Relaxed surfaces of UIr3 (Pm-3m)

Miller indices refer to the conventional cell with roughly a = 4.0 Å. A slab's termination, or an adsorbate's site, needn't be the most stable one. Unless it was free, the lattice is the bulk crystal's, which may come from another functional.

A (111) slab (12 Ir and 4 U atoms), relaxed in RPBE:
16
Lattice="5.7486 0 0 2.8743 4.9784 0 0 0 22.4605" pbc="T T F"
U 0 0 7.609
Ir 4.35 2.511 7.814
Ir 7.148 2.511 7.814
Ir 5.749 4.934 7.814
U 5.749 3.319 10.023
Ir 1.436 0.829 10.087
Ir 4.312 0.829 10.087
Ir 2.874 3.32 10.087
U 2.874 1.659 12.437
Ir 5.749 1.658 12.374
Ir 4.31 4.149 12.374
Ir 7.187 4.149 12.374
Ir 2.874 0.044 14.646
Ir 1.475 2.467 14.646
Ir 4.273 2.467 14.646
U 0 0 14.851

A (111) slab with H added as an adsorbate (1 H, 12 Ir and 4 U atoms), relaxed in RPBE with the first 8 atoms held:
17
Lattice="5.7486 0 0 2.8743 4.9784 0 0 0 22.4605" pbc="T T F"
U 0 0 6.359
Ir 4.35 2.511 6.564
Ir 7.148 2.511 6.564
Ir 5.749 4.934 6.564
Ir 1.436 0.829 8.837
Ir 4.312 0.829 8.837
Ir 2.874 3.32 8.837
U 5.749 3.319 8.773
Ir 5.731 1.657 11.136
Ir 4.301 4.135 11.136
Ir 7.193 4.153 11.127
U 2.869 1.657 11.189
Ir 2.848 0.048 13.377
Ir 1.465 2.442 13.377
Ir 4.352 2.513 13.482
U 8.601 4.966 13.604
H 4.129 2.384 15.084

A (111) slab with H added as an adsorbate (1 H, 12 Ir and 4 U atoms), relaxed in RPBE with the first 8 atoms held:
17
Lattice="5.7486 0 0 2.8743 4.9784 0 0 0 22.4605" pbc="T T F"
U 0 0 6.359
Ir 4.35 2.511 6.564
Ir 7.148 2.511 6.564
Ir 5.749 4.934 6.564
Ir 1.436 0.829 8.837
Ir 4.312 0.829 8.837
Ir 2.874 3.32 8.837
U 5.749 3.319 8.773
Ir 5.749 1.67 11.128
Ir 4.302 4.15 11.128
Ir 7.195 4.15 11.128
U 2.874 1.653 11.191
Ir 2.874 0.007 13.383
Ir 1.456 2.448 13.432
Ir 4.293 2.448 13.432
U 5.749 0.045 13.576
H 2.874 2.721 14.588

A (111) slab with CO added as an adsorbate (1 C, 12 Ir, 1 O and 4 U atoms), relaxed in RPBE with the first 8 atoms held:
18
Lattice="5.7486 0 0 2.8743 4.9784 0 0 0 22.4605" pbc="T T F"
U 0 0 6.359
Ir 4.35 2.511 6.564
Ir 7.148 2.511 6.564
Ir 5.749 4.934 6.564
Ir 1.436 0.829 8.837
Ir 4.312 0.829 8.837
Ir 2.874 3.32 8.837
U 5.749 3.319 8.773
Ir 4.297 4.157 11.118
U 2.882 1.655 11.171
Ir 5.776 1.663 11.162
Ir 7.196 4.123 11.162
Ir 2.867 0.069 13.374
Ir 4.248 2.461 13.374
Ir 7.077 2.552 13.624
U 2.878 4.976 13.561
C 1.467 2.472 15.48
O 1.554 2.422 16.644
